Relaxed surfaces of ErZr3Ir2 (Fd-3m)

Miller indices refer to the conventional cell with roughly a = 12.7 Å. A slab's termination, or an adsorbate's site, needn't be the most stable one. Unless it was free, the lattice is the bulk crystal's, which may come from another functional.

A (210) slab (16 Er, 32 Ir and 48 Zr atoms), relaxed in r2SCAN with the first 36 atoms held:
96
Lattice="12.6655 0 0 -6.3327 14.1604 0 0 0 26.2564" pbc="T T F"
Ir 9.765 6.02 11.061
Zr 4.75 0.344 11.2
Er 0 5.664 11.18
Zr -4.75 10.984 11.161
Er 3.166 12.744 11.18
Ir 2.901 5.308 11.299
Zr 4.75 9.893 11.524
Ir 6.067 12.863 11.536
Zr 5.563 3.54 11.888
Zr 10.269 3.54 11.888
Ir -0.265 8.378 12.24
Zr -1.583 11.348 12.252
Ir 2.901 1.772 12.477
Er 0 1.416 12.596
Zr 4.75 6.736 12.577
Er -3.166 8.496 12.596
Zr 1.583 10.257 12.616
Ir 9.765 1.06 12.715
Zr 7.916 5.645 12.94
Ir 6.598 8.615 12.952
Zr -3.936 13.452 13.304
Zr 0.77 13.452 13.304
Ir 0.265 4.129 13.656
Zr 1.583 7.1 13.668
Ir 3.432 11.684 13.894
Zr 7.916 2.488 13.993
Er 3.166 4.248 14.012
Zr -1.583 6.008 14.032
Er 6.333 11.328 14.012
Ir -3.432 10.972 14.131
Zr 4.75 1.397 14.356
Ir 6.067 4.367 14.368
Zr -0.77 9.204 14.72
Zr 3.936 9.204 14.72
Zr 11.082 2.852 15.084
Ir 6.067 14.042 15.072
Zr 0.914 1.561 7.81
Zr 8.648 2.32 7.956
Ir 6.748 7.374 8.035
Zr 7.572 9.868 8.214
Er 0.023 14.064 8.303
Zr 1.633 5.26 8.425
Er -2.975 7.242 8.418
Zr 4.606 8.845 8.522
Ir 3.535 0.462 8.573
Zr -1.596 4.356 8.819
Ir -0.123 6.876 8.808
Ir 2.785 14.088 8.773
Zr 5.448 12.111 9.112
Zr -2.507 12.127 9.223
Ir 6.176 2.617 9.309
Zr 4.779 5.768 9.473
Er -0.085 9.777 9.613
Zr 11.12 1.137 9.771
Er 3.218 2.869 9.826
Ir 0.409 3.027 9.769
Ir -2.987 9.614 9.793
Ir 2.882 10.368 9.797
Zr 7.882 4.628 9.851
Zr -4.755 14.109 10.209
Zr 2.322 7.77 10.449
Zr 7.126 7.754 10.504
Ir 0.212 12.559 10.709
Zr 7.879 1.359 10.845
Er 3.253 14.084 15.097
Er 6.702 7.54 15.314
Zr 1.533 1.737 15.386
Ir -3.182 7.467 15.42
Zr -1.56 12.305 15.497
Ir 3.487 6.706 15.78
Zr 1.584 11.351 15.807
Ir 6.576 0.206 16.013
Zr 8.672 4.917 16.024
Zr 0.802 5.005 16.117
Zr -4.868 12.718 16.534
Ir 6.344 10.043 16.62
Ir 9.201 2.124 16.796
Ir 3.349 3.144 16.811
Zr 1.59 8.218 16.786
Er -3.459 9.772 16.929
Zr 4.466 11.687 16.924
Er 6.345 2.873 17.073
Ir 5.834 5.668 17.056
Ir -0.485 10.18 17.076
Zr -1.5 6.907 17.243
Zr 3.947 0.614 17.272
Zr 11.452 0.687 17.494
Ir 2.61 13.491 17.535
Zr 4.858 8.212 17.691
Ir -2.579 12.295 17.907
Zr 10.849 3.824 18.083
Zr 7.838 6.602 18.237
Zr 1.205 2.777 18.317
Er 3.318 5.413 18.354
Er 0.161 12.583 18.404
Ir 0.356 5.231 18.618

A (531) slab (20 Er, 40 Ir and 60 Zr atoms), relaxed in r2SCAN with the first 45 atoms held:
120
Lattice="15.512 0 0 -2.5853 15.295 0 0 0 25.8528" pbc="T T F"
Zr 9.381 4.881 10.981
Zr -0.961 8.678 10.967
Ir -1.509 13.946 11.072
Zr 0.961 14.92 11.271
Ir 6.247 14.605 11.431
Ir 7.323 6.482 11.521
Zr 6.795 9.688 11.517
Zr 0.664 11.575 11.531
Ir 0 6.335 11.79
Zr 12.263 6.343 11.777
Er 6.463 3.715 11.922
Er 14.219 3.715 11.922
Er 12.927 11.362 11.922
Zr 0.664 1.087 12.067
Ir 12.927 1.094 12.053
Ir 5.604 0.947 12.322
Zr 9.677 11.15 12.312
Zr 3.546 13.036 12.327
Ir 4.095 8.119 12.412
Zr 9.381 7.804 12.572
Ir 11.851 8.778 12.771
Zr 3.546 2.548 12.862
Zr 11.302 14.046 12.877
Er 2.585 5.681 12.992
Zr 1.625 8.814 13.122
Zr 6.795 12.611 13.108
Ir 8.832 2.584 13.213
Zr 11.302 3.558 13.412
Ir 1.076 3.243 13.572
Zr 11.005 0.213 13.672
Ir -0.433 10.415 13.662
Zr -0.961 13.621 13.657
Zr 4.507 10.276 13.918
Ir 7.756 10.268 13.931
Er 7.756 0 14.063
Er -1.293 7.648 14.063
Er 6.463 7.648 14.063
Ir 5.171 5.027 14.194
Zr 8.42 5.02 14.207
Zr 13.887 1.674 14.468
Ir 13.36 4.88 14.463
Zr 1.921 15.083 14.453
Ir 11.851 12.052 14.553
Zr 1.625 11.737 14.713
Ir 4.095 12.711 14.912
Er 11.75 11.271 7.739
Er 3.927 11.448 7.706
Er 13.249 3.141 7.779
Ir 10.649 8.693 7.838
Zr 13.388 8.346 7.991
Zr 3.053 5.599 8.156
Zr 9.947 3.113 8.264
Ir 3.194 8.625 8.377
Zr 7.257 15.036 8.44
Zr 11.309 6.127 8.689
Zr 1.024 10.007 8.744
Er -0.292 13.061 8.702
Ir 1.438 15.263 8.696
Zr 1.736 1.16 8.966
Zr 6.779 4.839 8.96
Ir 11.795 1.186 9.058
Ir 5.968 10.04 9.062
Ir -1.555 10.553 9.18
Zr 8.662 10.96 9.162
Zr -0.873 5.71 9.447
Ir 7.756 2.642 9.496
Zr 8.553 7.651 9.458
Er 11.666 15.002 9.622
Zr 4.569 2.376 9.668
Ir -0.383 2.473 9.653
Ir 2.406 12.464 9.73
Er 4.057 15.176 9.751
Er 5.209 7.431 9.866
Ir 11.862 4.021 10.038
Zr 5.951 12.457 10.042
Zr 11.275 9.165 10.219
Ir 10.799 12.2 10.157
Ir 4.219 4.89 10.259
Zr 1.907 7.315 10.259
Zr 1.667 3.934 10.473
Zr 3.627 10.159 10.641
Zr 8.818 13.94 10.731
Er 10.032 1.725 11.016
Zr 6.135 2.72 14.973
Er 10.583 9.636 14.984
Zr 11.307 6.473 15.092
Zr 9.302 12.772 15.204
Zr 1.552 1.19 15.403
Zr 3.573 7.453 15.509
Zr 3.308 4.06 15.749
Ir 0.998 6.502 15.652
Zr 9.374 2.072 15.812
Ir 7.261 14.518 15.79
Er 0.003 3.956 16.04
Ir 8.63 7.214 15.975
Zr 12.19 14.221 16.004
Ir 0.143 14.092 16.077
Ir 5.681 9.02 16.217
Er -1.549 11.292 16.182
Zr 0.684 8.96 16.309
Er 6.433 11.775 16.393
Ir 12.702 8.576 16.488
Ir 6.73 0.794 16.625
Zr 12.202 3.614 16.558
Zr 6.183 5.722 16.578
Ir 8.622 9.958 16.772
Zr 11.983 0.365 16.867
Ir 14.633 1.411 16.911
Zr 13.921 6.504 17.046
Zr 3.492 10.208 16.982
Zr 4.181 1.396 17.191
Zr 9.413 5.032 17.223
Ir 1.157 11.368 17.275
Er 2.87 13.575 17.255
Ir 1.936 2.785 17.542
Zr 10.435 11.473 17.558
Zr 2.063 5.808 17.799
Zr 10.445 8.232 17.757
Zr 7.274 2.9 17.929
Ir 10.295 2.63 18.045
